Relaxed surfaces of As2Cu19 (P-3)

Miller indices refer to the conventional cell with roughly a = 6.8 Å, c = 6.3 Å. A slab's termination, or an adsorbate's site, needn't be the most stable one. Unless it was free, the lattice is the bulk crystal's, which may come from another functional.

A (0001) slab with H added as an adsorbate (4 As, 38 Cu and 1 H atoms), relaxed in RPBE with the first 28 atoms held:
43
Lattice="6.9573 0 0 -3.4786 6.0252 0 0 0 24.9167" pbc="T T F"
As 3.479 2.008 5.735
Cu 1.474 0.285 5.905
Cu 5.974 1.134 5.905
Cu 0.989 2.885 5.908
Cu -1.475 3.726 5.908
Cu 2.989 4.607 5.905
Cu 0.485 5.439 5.908
Cu 0 0 7.986
Cu 4.471 0.893 8.002
Cu 2.016 1.707 8.002
Cu -0.475 2.562 7.987
Cu 3.949 3.426 8.002
Cu 1.498 4.333 7.987
Cu -1.022 5.156 7.987
Cu 2.971 0.574 10.11
Cu 0.513 1.39 10.117
Cu 4.975 2.286 10.11
Cu 2.49 3.165 10.11
Cu -2.532 4.886 10.117
Cu 2.019 5.775 10.117
As 0 4.017 10.156
Cu 1.46 0.251 12.3
Cu 6.01 1.139 12.3
As 3.479 2.008 12.261
Cu 0.989 2.86 12.307
Cu -1.496 3.739 12.307
Cu 2.966 4.636 12.3
Cu 0.507 5.451 12.307
Cu 0 0 14.42
Cu 4.51 0.868 14.415
Cu 1.976 1.685 14.415
Cu -0.493 2.605 14.438
Cu 3.95 3.472 14.415
Cu 1.469 4.296 14.438
Cu -0.976 5.15 14.438
Cu 0.46 1.415 16.499
Cu -2.483 4.919 16.499
Cu 2.023 5.716 16.499
Cu 2.989 0.592 16.561
Cu 4.95 2.293 16.561
Cu 2.496 3.141 16.561
As 0 4.017 16.681
H 3.479 2.008 17.462

A (0001) slab with H added as an adsorbate (4 As, 38 Cu and 1 H atoms), relaxed in RPBE with the first 28 atoms held:
43
Lattice="6.9573 0 0 -3.4786 6.0252 0 0 0 24.9167" pbc="T T F"
As 3.479 2.008 5.735
Cu 1.474 0.285 5.905
Cu 5.974 1.134 5.905
Cu 0.989 2.885 5.908
Cu -1.475 3.726 5.908
Cu 2.989 4.607 5.905
Cu 0.485 5.439 5.908
Cu 0 0 7.986
Cu 4.471 0.893 8.002
Cu 2.016 1.707 8.002
Cu -0.475 2.562 7.987
Cu 3.949 3.426 8.002
Cu 1.498 4.333 7.987
Cu -1.022 5.156 7.987
Cu 2.971 0.574 10.11
Cu 0.513 1.39 10.117
Cu 4.975 2.286 10.11
Cu 2.49 3.165 10.11
Cu -2.532 4.886 10.117
Cu 2.019 5.775 10.117
As 0 4.017 10.156
Cu 1.46 0.251 12.3
Cu 6.01 1.139 12.3
As 3.479 2.008 12.261
Cu 0.989 2.86 12.307
Cu -1.496 3.739 12.307
Cu 2.966 4.636 12.3
Cu 0.507 5.451 12.307
Cu 0 0 14.394
Cu 4.519 0.873 14.435
Cu 1.975 1.675 14.435
Cu -0.451 2.588 14.427
Cu 3.942 3.477 14.435
Cu 1.463 4.341 14.427
Cu -1.012 5.121 14.427
Cu 3.029 0.587 16.499
Cu 4.934 2.329 16.499
Cu 2.473 3.109 16.499
Cu 0.491 1.406 16.569
Cu -2.507 4.897 16.569
Cu 2.015 5.748 16.569
As 0 4.017 16.653
H 0 0 17.48

A (0001) slab with CH3 added as an adsorbate (4 As, 1 C, 38 Cu and 3 H atoms), relaxed in RPBE with the first 28 atoms held:
46
Lattice="6.9573 0 0 -3.4786 6.0252 0 0 0 24.9167" pbc="T T F"
As 3.479 2.008 5.735
Cu 1.474 0.285 5.905
Cu 5.974 1.134 5.905
Cu 0.989 2.885 5.908
Cu -1.475 3.726 5.908
Cu 2.989 4.607 5.905
Cu 0.485 5.439 5.908
Cu 0 0 7.986
Cu 4.471 0.893 8.002
Cu 2.016 1.707 8.002
Cu -0.475 2.562 7.987
Cu 3.949 3.426 8.002
Cu 1.498 4.333 7.987
Cu -1.022 5.156 7.987
Cu 2.971 0.574 10.11
Cu 0.513 1.39 10.117
Cu 4.975 2.286 10.11
Cu 2.49 3.165 10.11
Cu -2.532 4.886 10.117
Cu 2.019 5.775 10.117
As 0 4.017 10.156
Cu 1.46 0.251 12.3
Cu 6.01 1.139 12.3
As 3.479 2.008 12.261
Cu 0.989 2.86 12.307
Cu -1.496 3.739 12.307
Cu 2.966 4.636 12.3
Cu 0.507 5.451 12.307
Cu -0.482 2.583 14.381
Cu 1.483 4.316 14.381
Cu -1.001 5.151 14.381
Cu 0 0 14.478
Cu 4.492 0.854 14.454
Cu 1.972 1.708 14.454
Cu 3.971 3.463 14.454
Cu 2.995 0.54 16.516
Cu 0.469 1.472 16.536
Cu 4.992 2.324 16.516
Cu 2.448 3.161 16.516
Cu -2.438 4.883 16.536
Cu 1.969 5.695 16.536
As 0 4.017 17.343
C 0 4.017 19.379
H -0.358 3.043 19.732
H 1.022 4.194 19.732
H -0.664 4.814 19.732

A (0001) slab with CH3 added as an adsorbate (4 As, 1 C, 38 Cu and 3 H atoms), relaxed in RPBE with the first 28 atoms held:
46
Lattice="6.9573 0 0 -3.4786 6.0252 0 0 0 24.9167" pbc="T T F"
As 3.479 2.008 5.735
Cu 1.474 0.285 5.905
Cu 5.974 1.134 5.905
Cu 0.989 2.885 5.908
Cu -1.475 3.726 5.908
Cu 2.989 4.607 5.905
Cu 0.485 5.439 5.908
Cu 0 0 7.986
Cu 4.471 0.893 8.002
Cu 2.016 1.707 8.002
Cu -0.475 2.562 7.987
Cu 3.949 3.426 8.002
Cu 1.498 4.333 7.987
Cu -1.022 5.156 7.987
Cu 2.971 0.574 10.11
Cu 0.513 1.39 10.117
Cu 4.975 2.286 10.11
Cu 2.49 3.165 10.11
Cu -2.532 4.886 10.117
Cu 2.019 5.775 10.117
As 0 4.017 10.156
Cu 1.46 0.251 12.3
Cu 6.01 1.139 12.3
As 3.479 2.008 12.261
Cu 0.989 2.86 12.307
Cu -1.496 3.739 12.307
Cu 2.966 4.636 12.3
Cu 0.507 5.451 12.307
Cu 0 0 14.403
Cu 4.507 0.87 14.425
Cu 1.979 1.687 14.425
Cu -0.508 2.608 14.441
Cu 3.95 3.468 14.425
Cu 1.474 4.281 14.441
Cu -0.966 5.161 14.441
Cu 0.439 1.418 16.474
Cu -2.47 4.936 16.474
Cu 2.032 5.696 16.474
Cu 2.991 0.619 16.573
Cu 4.925 2.281 16.573
Cu 2.519 3.125 16.573
As 0 4.017 16.66
C 3.479 2.008 18.321
H 3.141 1.045 18.741
H 4.482 2.197 18.741
H 2.813 2.783 18.741

A (0001) slab with CH3 added as an adsorbate (4 As, 1 C, 38 Cu and 3 H atoms), relaxed in RPBE with the first 28 atoms held:
46
Lattice="6.9573 0 0 -3.4786 6.0252 0 0 0 24.9167" pbc="T T F"
As 3.479 2.008 5.735
Cu 1.474 0.285 5.905
Cu 5.974 1.134 5.905
Cu 0.989 2.885 5.908
Cu -1.475 3.726 5.908
Cu 2.989 4.607 5.905
Cu 0.485 5.439 5.908
Cu 0 0 7.986
Cu 4.471 0.893 8.002
Cu 2.016 1.707 8.002
Cu -0.475 2.562 7.987
Cu 3.949 3.426 8.002
Cu 1.498 4.333 7.987
Cu -1.022 5.156 7.987
Cu 2.971 0.574 10.11
Cu 0.513 1.39 10.117
Cu 4.975 2.286 10.11
Cu 2.49 3.165 10.11
Cu -2.532 4.886 10.117
Cu 2.019 5.775 10.117
As 0 4.017 10.156
Cu 1.46 0.251 12.3
Cu 6.01 1.139 12.3
As 3.479 2.008 12.261
Cu 0.989 2.86 12.307
Cu -1.496 3.739 12.307
Cu 2.966 4.636 12.3
Cu 0.507 5.451 12.307
Cu 4.489 0.894 14.433
Cu 1.981 1.72 14.441
Cu -0.512 2.598 14.437
Cu 3.934 3.477 14.408
Cu 1.462 4.313 14.422
Cu -1.02 5.123 14.423
Cu -3.468 6.022 14.429
Cu 2.945 0.531 16.473
Cu 0.478 1.435 16.496
Cu 1.986 5.797 16.474
Cu 4.91 2.322 16.574
Cu 2.535 3.14 16.588
As 0.108 4.035 16.625
Cu -2.532 4.879 16.569
C 3.931 3.359 18.326
H 4.267 4.348 18.689
H 4.624 2.615 18.757
H 2.946 3.17 18.786

A (0001) slab (4 As and 38 Cu atoms), relaxed in RPBE with the first 28 atoms held:
42
Lattice="6.9573 0 0 -3.4786 6.0252 0 0 0 24.9167" pbc="T T F"
As 3.479 2.008 5.735
Cu 1.474 0.285 5.905
Cu 5.974 1.134 5.905
Cu 0.989 2.885 5.908
Cu -1.475 3.726 5.908
Cu 2.989 4.607 5.905
Cu 0.485 5.439 5.908
Cu 0 0 7.986
Cu 4.471 0.893 8.002
Cu 2.016 1.707 8.002
Cu -0.475 2.562 7.987
Cu 3.949 3.426 8.002
Cu 1.498 4.333 7.987
Cu -1.022 5.156 7.987
Cu 2.971 0.574 10.11
Cu 0.513 1.39 10.117
Cu 4.975 2.286 10.11
Cu 2.49 3.165 10.11
Cu -2.532 4.886 10.117
Cu 2.019 5.775 10.117
As 0 4.017 10.156
Cu 1.46 0.251 12.3
Cu 6.01 1.139 12.3
As 3.479 2.008 12.261
Cu 0.989 2.86 12.307
Cu -1.496 3.739 12.307
Cu 2.966 4.636 12.3
Cu 0.507 5.451 12.307
Cu 0 0 14.43
Cu 4.504 0.869 14.428
Cu 1.98 1.69 14.428
Cu -0.467 2.6 14.416
Cu 3.952 3.466 14.428
Cu 1.46 4.321 14.416
Cu -0.994 5.129 14.416
Cu 2.995 0.585 16.505
Cu 0.486 1.421 16.515
Cu 4.954 2.302 16.505
Cu 2.487 3.139 16.505
Cu -2.491 4.893 16.515
Cu 2.005 5.736 16.515
As 0 4.017 16.702
